Relaxed point defects in Y2MnSi4 (Amm2)

Each is one defect in a periodic cell, named by the atoms that it adds and removes. Nearby atoms may have rearranged, and its site needn't be the most stable one. Unless it was free, the lattice is the bulk crystal's, which may come from another functional.

One Mn vacancy (Mn11Si48Y24, net moment 2.7 μB), relaxed in r2SCAN:
83
Lattice="4.0009 -8.2936 0 8.0018 8.2936 0 20.0045 12.4404 15.7017" pbc="T T T"
Si 6.005 -6.225 0.7
Si 9.997 -2.066 0.703
Si 10.003 2.082 0.707
Si 10.004 6.213 0.706
Si 6.003 -2.066 0.765
Si 5.999 2.065 0.773
Y 12.003 0 1.527
Y 8 -4.148 1.609
Y 12.005 4.097 1.611
Y 8 4.194 1.612
Y 3.97 -0.02 1.654
Y 8.032 0.017 1.655
Si 7.908 -2.066 3.817
Si 7.932 2.159 3.842
Si 6.002 3.94 3.767
Si 10.004 4.147 3.766
Si 14.002 4.358 3.766
Si 12.071 6.133 3.842
Si 12.095 10.358 3.816
Si 12.004 -1.786 3.874
Si 10.302 0.006 3.933
Si 13.706 -0.006 3.929
Si 12.002 1.786 3.875
Si 14.004 8.296 3.889
Mn 8.14 0.037 4.719
Mn 11.866 8.256 4.719
Mn 12.008 3.953 4.753
Mn 16.003 4.147 4.788
Mn 7.999 4.34 4.751
Y 9.99 2.075 6.2
Y 14.016 2.072 6.184
Y 10.015 6.216 6.2
Y 13.994 6.233 6.199
Y 17.992 6.219 6.185
Y 14.011 10.351 6.198
Si 12.004 -0.003 7.13
Si 12.005 4.147 7.14
Si 11.994 8.293 7.115
Si 16.013 8.291 7.116
Si 16.003 12.434 7.138
Si 16.002 4.145 7.154
Si 13.996 4.143 8.581
Si 18.011 4.153 8.574
Si 14.002 8.294 8.553
Si 18.011 8.295 8.562
Si 22 8.294 8.564
Si 18.006 12.44 8.566
Y 16.004 2.071 9.448
Y 16.005 6.223 9.449
Y 16.001 10.359 9.445
Y 20.005 14.522 9.447
Y 20.003 6.227 9.452
Y 20.006 10.354 9.454
Si 18.007 6.233 11.603
Si 21.992 6.246 11.626
Si 23.989 8.299 11.649
Si 17.994 10.36 11.627
Si 22.015 10.362 11.628
Si 26.005 10.378 11.608
Si 20.008 12.44 11.65
Si 22.017 14.499 11.632
Si 20 4.147 11.654
Si 16.017 8.294 11.653
Si 20.006 8.285 11.666
Si 24.002 12.439 11.656
Mn 19.993 2.074 12.632
Mn 19.991 6.211 12.648
Mn 24.004 6.221 12.599
Mn 20.002 10.371 12.608
Mn 24.017 10.364 12.637
Mn 24.022 14.515 12.634
Y 21.996 4.151 14.032
Y 22.002 8.294 14.033
Y 26.011 8.288 14.034
Y 22.016 12.437 14.032
Y 26.003 12.44 14.049
Y 26.002 16.59 14.043
Si 24.006 6.22 14.972
Si 20.003 10.367 14.98
Si 24.012 10.35 15.016
Si 28 10.371 15.012
Si 24.012 14.507 15.014
Si 27.999 14.522 15.027
